Relaxed structures: Fm-3m Cu(100) on Pm-3m MgAu(100)

8 cells of Cu(100) on 5 of MgAu(100), with [010] along [012]; the film is strained by +1.9% and +1.9% in the plane and −2.8% along its normal. The learned potential PET-MAD placed the film on the substrate, for up to three pairs of terminations. DFT then relaxed up to 6 Å on each side of the interface, with the rest of the substrate held and the rest of the film rigid, and the same atoms of each slab alone.

The interface (Au20Cu56Mg20), relaxed in r2SCAN+rVV10:
96
Lattice="3.2533 6.5066 0 -6.5066 3.2533 0 0 0 38.4" pbc="T T F"
Mg -0.003 0.001 7.474
Mg -3.257 3.254 7.474
Mg -0.003 3.254 7.474
Mg -3.257 6.508 7.474
Mg -0.003 6.508 7.474
Au -1.628 1.627 8.949
Au -4.881 4.881 8.949
Au -1.628 4.881 8.949
Au 1.626 4.881 8.949
Au -1.628 8.134 8.949
Mg -0.001 0.002 10.644
Mg -3.254 3.255 10.644
Mg -0.001 3.255 10.644
Mg -3.254 6.508 10.644
Mg -0.001 6.508 10.644
Au -1.627 1.627 12.246
Au -4.88 4.88 12.246
Au -1.627 4.88 12.246
Au 1.627 4.88 12.246
Au -1.627 8.133 12.246
Mg -0.001 0.005 13.859
Mg 0.001 3.249 13.861
Mg -3.242 3.251 13.858
Mg -3.257 6.518 13.862
Mg -0.017 6.512 13.86
Au -1.639 1.604 15.489
Au -4.847 4.862 15.479
Au -1.635 4.88 15.487
Au 1.596 4.917 15.48
Au -1.625 8.165 15.486
Mg 0.011 3.225 16.995
Mg -3.261 6.553 17.017
Mg -0.001 0.006 17.069
Mg -3.271 3.219 17.112
Mg -0.012 6.56 17.107
Au -1.493 1.607 18.538
Au -1.626 4.855 18.468
Au -1.758 8.171 18.541
Au 1.449 4.812 18.634
Au -4.748 5.022 18.626
Cu 0.264 2.949 20.45
Cu -3.617 7.02 20.506
Cu -5.357 3.61 20.614
Cu -2.955 4.562 20.618
Cu -0.421 5.436 20.619
Cu 1.97 6.333 20.602
Cu -2.181 2.199 20.809
Cu -1.216 7.789 20.878
Cu -0.431 1.352 22.337
Cu -1.245 3.804 22.346
Cu 1.183 4.553 22.28
Cu -4.572 5.418 22.279
Cu -3.751 3.017 22.433
Cu -2.13 6.156 22.369
Cu 0.396 6.972 22.431
Cu -2.964 8.636 22.366
Cu -2.081 2.158 24.068
Cu 0.355 2.965 24.073
Cu -5.368 3.784 24.087
Cu -2.918 4.594 24.091
Cu -0.457 5.381 24.084
Cu 1.985 6.199 24.094
Cu -3.739 7.009 24.074
Cu -1.293 7.824 24.06
Cu -0.469 1.33 25.787
Cu -3.723 2.956 25.787
Cu -1.283 3.77 25.787
Cu 1.157 4.583 25.787
Cu -4.536 5.396 25.787
Cu -2.096 6.21 25.787
Cu 0.344 7.023 25.787
Cu -2.909 8.65 25.787
Cu -2.096 2.144 27.489
Cu 0.344 2.957 27.489
Cu -5.349 3.77 27.489
Cu -2.91 4.584 27.489
Cu -0.47 5.397 27.489
Cu 1.971 6.21 27.489
Cu -3.723 7.024 27.489
Cu -1.283 7.837 27.489
Cu -0.471 1.329 29.223
Cu -3.724 2.956 29.223
Cu -1.284 3.769 29.223
Cu 1.156 4.582 29.223
Cu -4.538 5.396 29.223
Cu -2.098 6.209 29.223
Cu 0.342 7.022 29.223
Cu -2.911 8.649 29.223
Cu -2.098 2.143 30.892
Cu 0.342 2.956 30.892
Cu -5.352 3.769 30.892
Cu -2.912 4.583 30.892
Cu -0.472 5.396 30.892
Cu 1.968 6.209 30.892
Cu -3.725 7.023 30.892
Cu -1.285 7.836 30.892

The strained slab of Fm-3m Cu(100) alone (Cu56), relaxed in r2SCAN+rVV10:
56
Lattice="3.2533 6.5066 0 -6.5066 3.2533 0 0 0 24" pbc="T T F"
Cu -2.102 2.155 6.833
Cu 0.338 2.969 6.833
Cu -5.356 3.782 6.833
Cu -2.916 4.595 6.833
Cu -0.476 5.409 6.833
Cu 1.964 6.222 6.833
Cu -3.729 7.035 6.833
Cu -1.289 7.848 6.833
Cu -0.475 1.342 8.518
Cu -3.729 2.969 8.518
Cu -1.289 3.782 8.518
Cu 1.151 4.595 8.518
Cu -4.542 5.409 8.518
Cu -2.102 6.222 8.518
Cu 0.338 7.035 8.518
Cu -2.916 8.662 8.518
Cu -2.102 2.155 10.267
Cu 0.338 2.969 10.267
Cu -5.355 3.782 10.267
Cu -2.915 4.595 10.267
Cu -0.475 5.409 10.267
Cu 1.965 6.222 10.267
Cu -3.729 7.035 10.267
Cu -1.289 7.849 10.267
Cu -0.475 1.342 11.998
Cu -3.729 2.969 11.998
Cu -1.289 3.782 11.998
Cu 1.151 4.595 11.998
Cu -4.542 5.409 11.998
Cu -2.102 6.222 11.998
Cu 0.338 7.035 11.998
Cu -2.915 8.662 11.998
Cu -2.102 2.156 13.7
Cu 0.338 2.969 13.7
Cu -5.355 3.783 13.7
Cu -2.915 4.596 13.7
Cu -0.475 5.409 13.7
Cu 1.965 6.223 13.7
Cu -3.729 7.036 13.7
Cu -1.289 7.849 13.7
Cu -0.477 1.341 15.434
Cu -3.73 2.968 15.434
Cu -1.29 3.781 15.434
Cu 1.15 4.594 15.434
Cu -4.543 5.408 15.434
Cu -2.103 6.221 15.434
Cu 0.337 7.034 15.434
Cu -2.917 8.661 15.434
Cu -2.104 2.155 17.103
Cu 0.336 2.968 17.103
Cu -5.358 3.782 17.103
Cu -2.917 4.595 17.103
Cu -0.478 5.408 17.103
Cu 1.963 6.221 17.103
Cu -3.731 7.035 17.103
Cu -1.291 7.848 17.103

The interface (Au20Cu56Mg20), relaxed in r2SCAN+rVV10:
96
Lattice="3.2533 6.5066 0 -6.5066 3.2533 0 0 0 38.4" pbc="T T F"
Au -1.629 1.624 7.379
Au -4.883 4.878 7.379
Au -1.629 4.878 7.379
Au 1.624 4.878 7.379
Au -1.63 8.131 7.379
Mg -3.256 3.252 8.842
Mg -0.003 3.252 8.842
Mg -3.256 6.505 8.842
Mg -0.003 6.505 8.842
Mg 3.251 6.505 8.842
Au -1.627 1.628 10.55
Au -4.88 4.881 10.55
Au -1.627 4.881 10.55
Au 1.627 4.881 10.55
Au -1.627 8.135 10.55
Mg 0 0 12.157
Mg -3.253 3.253 12.157
Mg 0 3.253 12.157
Mg -3.253 6.507 12.157
Mg 0 6.507 12.157
Au -1.625 1.638 13.745
Au -4.869 4.877 13.744
Au 1.616 4.883 13.746
Au -1.63 8.123 13.745
Au -1.627 4.879 13.765
Mg 0.001 0 15.304
Mg -3.25 3.233 15.362
Mg 0.022 3.257 15.361
Mg -3.272 6.5 15.363
Mg -0.007 6.527 15.362
Au -1.625 4.877 16.942
Au -1.568 1.596 16.959
Au -4.912 4.816 16.968
Au 1.659 4.94 16.96
Au -1.69 8.167 16.969
Mg -3.103 3.189 18.558
Mg 0.066 3.403 18.558
Mg -3.313 6.357 18.557
Mg 3.243 6.509 18.594
Mg -0.149 6.569 18.557
Cu -1.62 4.88 20.503
Cu -3.246 1.628 20.745
Cu -0.845 2.335 20.721
Cu -4.164 4.11 20.721
Cu 0.926 5.658 20.72
Cu -4.872 6.511 20.745
Cu -2.393 7.424 20.719
Cu -6.497 3.253 21.03
Cu -2.435 3.3 22.393
Cu -0.037 4.066 22.393
Cu -3.201 5.697 22.394
Cu -0.804 6.463 22.394
Cu 0.829 1.691 22.516
Cu -4.809 2.433 22.516
Cu 1.573 7.329 22.517
Cu -4.067 8.072 22.517
Cu -3.245 1.628 24.206
Cu -0.825 2.462 24.19
Cu -6.498 3.255 24.181
Cu -4.038 4.088 24.19
Cu -1.619 4.881 24.177
Cu 0.8 5.675 24.19
Cu -4.872 6.508 24.206
Cu -2.412 7.301 24.19
Cu -1.619 0.815 25.907
Cu -4.872 2.442 25.907
Cu -2.432 3.255 25.907
Cu 0.008 4.068 25.907
Cu -5.685 4.882 25.907
Cu -3.245 5.695 25.907
Cu -0.805 6.508 25.907
Cu -4.059 8.135 25.907
Cu -3.245 1.629 27.609
Cu -0.805 2.442 27.609
Cu -6.499 3.256 27.609
Cu -4.059 4.069 27.609
Cu -1.619 4.882 27.609
Cu 0.821 5.696 27.609
Cu -4.872 6.509 27.609
Cu -2.432 7.322 27.609
Cu -1.62 0.814 29.343
Cu -4.873 2.441 29.343
Cu -2.433 3.254 29.343
Cu 0.007 4.067 29.343
Cu -5.687 4.881 29.343
Cu -3.247 5.694 29.343
Cu -0.807 6.507 29.343
Cu -4.06 8.134 29.343
Cu -3.247 1.628 31.013
Cu -0.807 2.441 31.013
Cu -6.501 3.255 31.013
Cu -4.061 4.068 31.013
Cu -1.621 4.881 31.013
Cu 0.819 5.695 31.013
Cu -4.874 6.508 31.013
Cu -2.434 7.321 31.013
